Relaxed structures: InAs/In0.8125Al0.125Ga0.0625As on InAs(001)

Each layer is strained to the substrate's lattice, and an alloy is one quasirandom cell.

A superlattice of the two layers (Al4As48GaIn43), relaxed in r2SCAN:
96
Lattice="8.6069 0 0 0 8.6069 0 0 0 35.9925" pbc="T T T"
In 8.59 8.585 0.709
In 4.32 4.326 0.772
In 8.59 4.325 0.754
In 4.32 8.585 0.761
As 2.139 8.586 2.245
As 6.469 0 2.282
As 2.147 4.325 2.263
As 6.46 4.305 2.302
In 2.148 2.148 3.763
In 6.461 2.148 3.809
In 2.148 6.46 3.805
In 6.461 6.46 3.812
As 0.013 2.151 5.318
As 4.293 2.15 5.31
As 0.003 6.457 5.334
As 4.302 6.458 5.326
In 0.005 0.004 6.847
In 4.301 0.004 6.845
In 0.005 4.3 6.848
In 4.301 4.3 6.845
As 2.152 0.001 8.37
As 6.457 0.002 8.365
As 2.152 4.304 8.376
As 6.458 4.302 8.371
In 2.149 2.148 9.895
In 6.46 2.148 9.894
In 2.149 6.459 9.896
In 6.46 6.459 9.895
As 0.001 2.139 11.426
As 4.304 2.147 11.407
As 0.003 6.468 11.432
As 4.303 6.461 11.413
In 4.301 0.005 12.939
In 0.005 4.3 12.932
In 4.301 4.3 12.922
In 0.004 0.004 12.982
As 6.452 4.301 14.435
As 2.175 0.014 14.5
As 6.433 0.004 14.485
As 2.158 4.29 14.452
In 2.181 2.174 16.029
In 6.43 2.175 15.986
In 2.18 6.434 15.977
In 6.428 6.434 15.975
As 0 6.454 17.446
As 8.587 2.153 17.488
As 4.304 6.348 17.549
As 4.328 2.259 17.59
Al 4.321 4.322 18.988
In 8.585 4.322 18.979
In 4.325 8.591 18.976
In 8.582 8.588 18.976
As 2.149 0.015 20.448
As 2.249 4.294 20.363
As 6.354 4.405 20.442
As 6.454 8.506 20.53
In 2.169 2.175 21.946
In 6.44 2.171 21.905
In 2.165 6.437 21.898
Al 6.436 6.438 21.897
As 8.502 6.442 23.292
As 4.406 6.455 23.319
As 8.586 2.157 23.428
As 4.326 2.15 23.457
In 4.343 4.347 24.9
In 8.565 4.344 24.893
In 4.341 8.561 24.907
In 8.562 8.56 24.901
As 2.15 4.313 26.351
As 2.157 8.598 26.38
As 6.455 4.401 26.471
As 6.441 8.501 26.5
In 2.175 2.169 27.892
In 6.438 2.164 27.896
In 2.17 6.44 27.884
Ga 6.434 6.433 27.892
As 4.402 6.357 29.343
As 8.505 6.453 29.256
As 8.6 2.148 29.377
As 4.318 2.251 29.461
Al 4.344 4.341 30.817
In 8.565 4.342 30.825
In 4.345 8.569 30.823
In 8.56 8.563 30.829
As 2.256 4.333 32.169
As 6.348 4.409 32.306
As 2.151 8.588 32.269
As 6.449 8.506 32.407
In 2.174 2.183 33.715
In 6.434 2.179 33.766
In 2.172 6.433 33.763
Al 6.433 6.434 33.768
As 0.013 2.174 35.23
As 8.505 6.43 35.151
As 4.405 6.451 35.2
As 4.29 2.157 35.28
